Relaxed surfaces of La2NiRh (Amm2)

Miller indices refer to the conventional cell with roughly a = 4.3 Å, b = 3.9 Å, c = 11.0 Å. A slab's termination, or an adsorbate's site, needn't be the most stable one. Unless it was free, the lattice is the bulk crystal's, which may come from another functional.

A (001) slab (4 La, 2 Ni and 2 Rh atoms), relaxed in RPBE with the first 4 atoms held:
8
Lattice="4.0083 0 0 0 4.2904 0 0 0 24.3738" pbc="T T F"
La 0 2.145 6.624
Ni 2.004 0 7.288
Rh 2.004 2.145 9.061
La 0 0 9.645
La 2.004 2.145 12.242
Ni 0 0 12.949
Rh 0 2.145 14.601
La 2.004 0 15.352
